Relaxed structures from a DFT study of interstitial O near the interface of amorphous Al2O3 on amorphous InGaZnO4

They can include metastable forms and reference structures, such as a clean host or a free molecule. Learned potentials proposed many of the starting structures, and made any amorphous part.

A periodic cell (Al104Ga40In40O317Zn40, charge -1, net moment 1 μB), relaxed in HSE06:
541
Lattice="11 11 0 -11 11 0 0 0 25.6374" pbc="T T T"
O -3.411 9.457 0.229
O 7.573 9.454 0.217
O 0.277 9.9 0.229
O 0.273 20.914 0.2
Ga -2.693 3.767 0.299
Ga -2.688 14.753 0.293
In 2.583 3.951 0.45
In 2.583 14.947 0.485
O -5.298 7.192 0.634
Zn -4.099 11.22 0.62
O 5.7 7.185 0.664
Zn 6.923 11.22 0.665
Zn 3.546 11.547 0.682
Zn -7.451 11.562 0.663
In -7.422 7.522 1.047
Ga -5.319 16.285 1.045
In -1.582 20.083 1.018
O -2.059 5.353 1.084
In -0.074 6.129 1.124
In 3.555 7.497 1.097
O 1.378 7.699 1.112
In -1.578 9.064 1.059
O -5.175 14.203 1.148
O -2.007 16.317 1.088
Ga 5.683 16.307 1.067
In -0.035 17.139 1.129
O 1.397 18.72 1.089
O 5.826 14.216 1.17
O 3.832 5.383 1.26
O 3.831 16.403 1.264
O -1.874 2.706 1.58
Zn 0.035 2.901 1.621
O -7.653 9.817 1.558
O 3.356 9.799 1.575
O -7.962 13.226 1.622
O 3.053 13.212 1.643
O -1.914 13.67 1.584
Zn -0.006 13.875 1.612
O 0.393 0.961 1.698
O 0.396 11.947 1.725
Zn 1.481 9.629 1.821
Zn -9.529 9.662 1.794
O 0.911 4.525 2.192
O 0.924 15.469 2.159
O -5.192 11.276 2.287
O 5.808 11.265 2.335
O 8.801 10.569 2.447
O -1.276 7.515 2.532
O -2.139 10.521 2.51
O -1.313 18.542 2.474
Ga -5.171 13.094 2.551
Ga 5.814 13.096 2.564
O -4.611 16.504 2.822
O -4.635 5.559 2.853
Zn -2.56 5.827 2.96
Zn -2.497 16.776 2.954
O -6.718 7.713 3.053
O 4.268 7.7 3.091
Ga -0.575 11.256 3.111
Ga 10.364 11.296 3.052
In -6.725 9.888 3.442
Ga -8.157 13.036 3.425
Ga 2.841 13.019 3.444
Zn -2.139 2.879 3.481
O 0.496 9.72 3.525
In 4.297 9.87 3.455
Zn -2.129 13.811 3.495
O 0.42 20.739 3.458
O 1.089 17.724 3.65
O 1.237 6.802 3.78
O -3.809 13.007 3.78
O 7.199 13.039 3.761
Ga 1.43 4.942 3.946
O -6.386 13.641 3.864
O 4.607 13.649 3.876
Ga 1.369 15.883 3.932
Ga -0.223 18.985 3.898
Ga -0.166 7.964 3.951
Zn -5.975 15.649 3.999
Zn 5.008 15.651 3.981
In 6.082 7.286 4.108
In -3.606 10.89 4.114
In 7.378 10.919 4.131
O 2.921 11.335 4.106
O -8.103 11.351 4.09
O 1.659 3.046 4.348
O -1.697 4.554 4.26
In -5.016 7.32 4.274
O -1.639 15.477 4.274
Zn 2.89 18.125 4.264
O -0.854 1.488 4.431
O 6.055 9.34 4.421
O -4.965 9.374 4.367
O 1.64 14.022 4.363
Zn 3.03 7.137 4.548
O -0.859 12.441 4.476
O 3.223 16.188 4.54
O 3.26 5.166 4.591
O -3.036 17.844 4.84
O -3.137 6.88 4.974
Zn -9.393 10.195 5.018
O -8.035 8.843 5.113
Zn 1.723 10.119 5.086
O 3.193 8.895 5.3
O -2.259 10.095 5.515
O 8.79 10.126 5.464
Ga -5.35 13.368 5.513
Ga 5.646 13.384 5.532
O -4.797 15.139 5.513
O 6.158 15.176 5.535
Zn 0.091 3.079 5.616
Zn 0.05 14.055 5.634
O -0.4 8.127 5.726
O -0.384 19.132 5.684
O 0.852 15.978 5.841
O 0.866 4.957 5.851
O -4.499 11.83 5.899
O 6.553 11.875 5.91
In -2.755 15.971 5.928
In -2.764 4.979 5.955
O 5.137 6.758 5.961
O -5.983 6.866 6.12
In 2.755 4.041 6.382
In 9.803 11.644 6.421
In 2.749 15.081 6.359
In -2.382 19.241 6.428
In -2.384 8.234 6.519
In -1.212 11.562 6.479
O 4.045 13.339 6.545
O -6.911 13.318 6.584
Zn 0.244 6.552 6.74
O -10.185 10.768 6.713
O 0.868 10.756 6.736
Zn 0.251 17.588 6.698
In 4.665 8.563 6.816
O -1.318 2.749 6.946
In -7.166 8.331 6.938
O -1.344 13.623 6.978
Zn -8.322 11.957 7.129
Zn 2.596 12.019 7.136
O 1.429 2.549 7.178
O 1.39 13.634 7.16
O -1.656 6.339 7.33
O -6.893 10.424 7.304
Zn -5.37 16.38 7.345
O -1.658 17.338 7.297
Zn -5.395 5.435 7.381
O 6.82 8.743 7.437
O 4.385 10.574 7.392
O 1.695 18.742 7.605
O 1.568 7.644 7.677
In -4.656 10.831 7.662
O -3.612 4.516 7.8
O -3.97 8.828 7.791
In 6.52 10.926 7.759
O -3.573 15.449 7.771
Ga 0.823 9.297 7.924
Ga 0.758 20.345 7.923
O 3.989 4.504 7.978
O 3.966 15.515 7.988
O -2.583 11.441 8.121
O 8.526 11.592 8.058
In -2.927 13.568 8.481
Ga 4.369 13.724 8.498
In 8.076 13.658 8.495
O -4.94 12.902 8.633
O 6.065 12.948 8.606
Ga -6.613 13.733 8.558
O -0.931 20.05 8.605
O -0.871 9.132 8.697
In 0.222 3.033 8.821
In 0.248 14.052 8.849
Zn -2.448 5.597 8.992
O -6.855 8.376 9.038
O 4.366 8.44 8.966
O 3.186 12.299 9.049
Zn -2.432 16.53 8.977
O -7.729 12.208 9.133
O 5.931 6.119 9.237
Ga -7.171 10.279 9.194
Ga 3.856 10.277 9.176
O -5.124 6.166 9.271
O 2.012 9.802 9.318
Zn 2.362 7.554 9.429
O -9.088 9.827 9.352
O -1.547 3.892 9.595
In 6.428 8.106 9.629
In -4.735 8.184 9.64
O -0.054 12.121 9.55
O -1.573 14.801 9.608
Zn 2.236 18.635 9.574
O -0.214 1.16 9.685
O 7.113 10.059 9.741
O -5.339 10.412 9.774
In -1.643 10.918 9.944
O 1.67 3.932 9.985
In 9.091 10.941 10.021
O 1.702 14.926 10.013
O -2.674 7.112 10.226
Ga -0.991 7.944 10.177
Zn -9.485 11.536 10.17
Zn 1.633 11.506 10.167
O -2.63 18.043 10.22
Ga -1.003 18.967 10.151
O 5.2 10.844 10.335
Ga 4.733 5.322 10.377
O 0.503 6.974 10.44
O 4.554 14.432 10.353
O -6.488 14.46 10.36
Ga 4.692 16.312 10.363
O 0.492 17.961 10.395
Zn -4.878 12.258 10.545
O -2.922 12.496 10.575
O 7.977 12.707 10.575
O 3.264 6.498 10.723
Zn 6.004 12.665 10.689
O 3.209 17.448 10.761
Ga 2.844 3.043 11.161
Ga 2.887 14.01 11.176
O -1.239 9.415 11.338
O -1.173 20.428 11.32
In 1.242 5.405 11.597
In 1.231 16.363 11.586
In -1.768 2.916 11.653
O 2.152 12.433 11.728
O -8.871 12.451 11.719
In -1.836 13.847 11.712
O -5.121 8.51 11.94
O -7.637 9.371 11.882
O 3.331 9.395 11.925
O -5.556 5.947 12.013
O 5.458 5.948 12.019
Zn -3.45 6.295 11.958
Ga -6.782 7.546 11.976
Ga 4.208 7.598 11.989
O 5.861 8.501 11.979
Zn -3.465 17.297 12.003
O -0.028 3.765 12.182
O -5.743 12.232 12.243
O -0.079 14.744 12.165
Zn 4.958 10.497 12.339
O -2.861 4.545 12.413
Zn -6.019 10.348 12.426
O 5.144 12.484 12.42
O -2.874 15.533 12.406
O 2.859 4.309 12.471
O 2.858 15.269 12.484
O -0.853 12.178 12.838
O -0.892 1.227 12.865
Ga 0.947 1.308 13.116
Ga -1.211 8.938 13.121
Ga 0.972 12.311 13.123
Ga -1.215 19.945 13.1
O -2.714 7.771 13.196
O -2.731 18.8 13.207
Zn 4.355 4.954 13.432
Ga -8.737 9.115 13.357
Ga 2.257 9.121 13.383
Zn 4.293 16.003 13.434
O 0.541 19.267 13.45
O 3.272 7.338 13.533
O 0.525 8.274 13.493
O 3.285 18.323 13.522
O 0.643 5.611 13.703
Ga 6.636 8.501 13.733
Ga -5.067 13.06 13.701
O 0.635 16.592 13.673
Ga -4.32 8.44 13.763
O -3.215 13.21 13.803
Al 0.052 4.004 13.935
O -9.483 10.769 13.943
Ga 5.89 13.219 13.858
O 7.735 13.284 13.923
Al -0.002 14.998 13.915
O 1.503 10.779 13.972
O -5.133 14.861 14.02
Al -3.145 4.117 14.094
O -4.76 10.19 14.072
O 6.21 10.254 14.061
Al -3.246 15.078 14.068
O 5.884 15.062 14.183
O 1.059 2.635 14.358
O 1.033 13.651 14.356
O -1.525 9.944 14.601
O 9.492 9.96 14.585
Al 0.636 6.974 14.723
Al 0.65 17.968 14.676
In -1.706 12.07 14.802
In 9.267 12.096 14.823
O -1.526 14.877 14.842
O -1.465 3.865 14.857
O -3.531 16.594 15.042
O -3.432 5.605 15.07
O -7.91 9.217 15.11
O 3.069 9.226 15.147
O -5.26 7.579 15.186
O 5.744 7.64 15.226
Al -7.333 7.497 15.341
Al 3.649 7.515 15.341
O 4.143 5.711 15.373
O -5.673 12.455 15.382
O 4.118 16.694 15.391
O 5.304 12.503 15.482
O -0.809 18.233 15.605
Al -5.141 5.506 15.687
O -0.808 7.243 15.682
Al -9.056 10.437 15.684
Al 1.925 10.45 15.704
Al -4.811 10.927 15.676
Al 6.167 10.962 15.672
O 1.986 6.771 15.795
Al -5.158 16.704 15.837
O 1.979 17.774 15.771
O 3.091 3.414 15.875
O 3.061 14.41 15.907
Al -1.172 19.979 16.03
Al 1.416 2.542 16.126
Al 2.5 5.063 16.147
Al -1.19 8.988 16.066
Al 1.383 13.542 16.131
Al 2.476 16.065 16.148
Al -2.374 17.501 16.078
Al -2.38 6.516 16.178
O -3.175 11.309 16.226
O 7.81 11.313 16.239
O -8.751 12.007 16.316
O -0.455 1.884 16.439
O 0.725 4.272 16.395
O -2.832 8.282 16.39
O 8.198 8.264 16.381
O 0.438 9.684 16.414
O 2.224 12.015 16.351
O -0.479 12.891 16.409
Al -6.387 13.762 16.43
O 0.694 15.276 16.397
O 0.456 20.661 16.392
Al 4.556 13.763 16.531
Al -1.131 3.584 16.695
Al -1.158 14.586 16.678
O -5.473 9.739 16.779
O 5.522 9.78 16.801
O -5.241 15.109 16.785
O 5.739 15.073 16.848
Al -4.533 8.166 16.908
Al 6.509 8.245 16.922
O -2.04 5.123 17.248
O -2.926 13.793 17.23
O 8.089 13.809 17.24
O -2.084 16.138 17.204
O -4.277 6.35 17.331
O -7.012 7.677 17.301
O 3.977 7.687 17.309
O -4.334 17.414 17.358
Al -3.705 4.322 17.642
Al -3.707 15.302 17.626
O -8.277 10.159 17.688
O 2.712 10.168 17.724
Al -6.802 9.324 17.849
Al -3.094 12.144 17.778
Al 7.893 12.161 17.79
O 2.608 5.23 17.912
Al 4.19 9.333 17.857
O -6.69 12.92 17.936
O 2.584 16.233 17.91
O 4.246 12.926 18.02
O 1.55 2.539 18.112
Al 0.967 9.577 18.12
O 1.508 13.546 18.134
Al 0.973 20.573 18.103
Al -8.358 12.046 18.157
Al 2.595 12.041 18.204
Al 2.754 6.901 18.352
Al 2.76 17.898 18.35
O -0.689 3.482 18.542
Al 1.137 4.32 18.513
O -0.732 14.491 18.535
Al 1.112 15.331 18.51
O 1.376 7.944 18.582
O -0.808 9.084 18.604
O -4.508 11.517 18.646
O 1.383 18.944 18.577
O -0.804 20.085 18.598
Al -0.101 1.785 18.695
O -4.309 8.46 18.702
O 6.729 8.512 18.712
O 6.477 11.552 18.673
Al -0.121 12.806 18.743
O -1.673 11.812 18.767
O 9.328 11.807 18.755
O 0.112 5.747 18.883
O -10.135 11.188 18.859
O 0.85 11.196 18.882
O 0.085 16.755 18.856
Al -3.801 6.765 19.139
Al -3.804 17.799 19.137
Al -1.535 5.034 19.218
Al -1.556 16.047 19.219
O -2.065 6.824 19.331
Al -0.309 7.425 19.286
O -3.545 15.735 19.33
O -2.073 17.833 19.343
Al -0.313 18.431 19.28
O -3.541 4.727 19.354
Al -5.874 12.493 19.475
Al 5.096 12.495 19.526
O -6.452 9.352 19.632
O 4.55 9.354 19.644
Al -1.506 10.304 19.672
Al 9.481 10.302 19.665
Al -4.618 9.949 19.781
Al 6.377 9.975 19.799
O -7.645 11.866 19.888
O 3.469 6.771 19.969
O 3.303 11.855 19.955
O 3.472 17.762 19.963
O 1.856 4.26 20.308
O 5.955 6.391 20.347
O 1.835 15.275 20.313
O -5.048 6.378 20.353
O -5.009 13.796 20.449
O 0.444 1.894 20.485
O -3.005 10.144 20.492
O 7.99 10.181 20.513
O 0.429 12.901 20.515
O 5.974 13.795 20.482
Al -6.143 7.761 20.738
Al 4.856 7.767 20.749
Al -10.035 11.182 20.74
Al 0.978 11.187 20.76
Al -4.844 15.623 20.774
Al 6.15 15.617 20.791
O -8.942 9.747 20.852
O 2.041 9.725 20.865
Al -7.25 10.448 20.948
O -5.413 11.345 20.882
O 5.568 11.344 20.908
O -1.233 15.71 20.945
O -1.236 4.705 20.953
Al 2.943 5.467 21.022
O 0.098 7.455 21.014
Al 3.734 10.423 20.985
Al 2.939 16.47 21.03
O 0.11 18.457 21.002
O -0.571 10.383 21.117
O -0.57 21.369 21.103
Al 1.31 3.022 21.441
O -4.794 8.777 21.452
O 6.21 8.779 21.46
Al 1.308 14.033 21.454
O 4.374 4.569 21.614
O 4.361 15.566 21.628
Al 0.067 5.763 21.805
Al 1.654 8.15 21.776
Al -4.394 12.659 21.804
Al 6.595 12.658 21.831
Al 0.068 16.769 21.805
Al 1.665 19.16 21.765
O -7.372 8.272 21.999
O 3.631 8.281 22.015
O 1.843 6.279 22.144
Al -3.404 9.612 22.124
Al 7.592 9.623 22.137
O 1.841 17.285 22.15
O -2.734 13.344 22.242
O -3.82 4.85 22.309
O 8.255 13.343 22.255
O -3.817 15.851 22.297
Al -2.139 4.196 22.389
Al -2.129 15.201 22.387
O -8.309 13.45 22.474
O 2.68 13.461 22.499
O 0.462 3.986 22.623
O -9.999 11.438 22.553
O 1.01 11.426 22.569
O 0.45 14.992 22.631
O -7.134 10.936 22.746
O 3.862 10.935 22.779
Al -0.394 10.224 22.891
Al -6.854 14.357 22.884
Al 4.138 14.364 22.91
Al -0.396 21.23 22.881
O -1.948 9.066 22.991
O 9.053 9.074 22.995
O -3.996 11.102 22.997
O 6.994 11.105 23.019
O -1.2 5.927 23.096
O -5.39 13.387 23.109
O 5.602 13.39 23.136
O -1.213 16.933 23.082
O 0.751 8.823 23.281
Al -8.53 11.857 23.295
Al 2.469 11.864 23.318
O 0.758 19.838 23.262
O -5.965 6.454 23.592
O 5.039 6.455 23.605
Al -6.84 7.924 23.619
Al 4.148 7.919 23.641
Al -4.424 5.757 23.712
Al -5.644 10.836 23.704
Al 5.351 10.834 23.74
Al -4.418 16.757 23.702
Al -1.713 7.453 23.753
Al -1.718 18.456 23.75
Al -2.299 12.716 23.857
Al 8.694 12.724 23.87
O -1.686 3.544 24.192
O -3.412 7.153 24.184
O -5.617 9.134 24.231
O 5.368 9.128 24.25
O -1.013 11.521 24.185
O 9.988 11.536 24.179
O -1.685 14.54 24.191
O -3.414 18.154 24.191
Al 0.098 3.934 24.306
Al 0.103 14.922 24.318
O -6.935 14.475 24.65
O 4.055 14.47 24.676
O 2.842 19.063 24.745
O 2.835 8.039 24.774
Al 1.047 8.381 25.012
O -8.85 11.548 24.955
O 2.148 11.542 24.976
Al -5.285 13.637 24.999
Al 5.711 13.644 25.023
Al 1.051 19.394 24.99
O -4.314 4.608 25.101
O -4.3 15.607 25.093
O 0.992 5.132 25.207
O -0.742 7.659 25.227
Al -4.431 8.216 25.183
Al 6.552 8.204 25.193
O -5.809 11.809 25.193
O 5.201 11.808 25.231
O -3.5 12.952 25.159
O 7.503 12.961 25.183
O 1.004 16.123 25.206
O -0.727 18.659 25.209
O 0.588 2.58 25.316
O 0.568 13.56 25.323
Al 0.438 0.751 25.474
Al 0.437 11.733 25.495
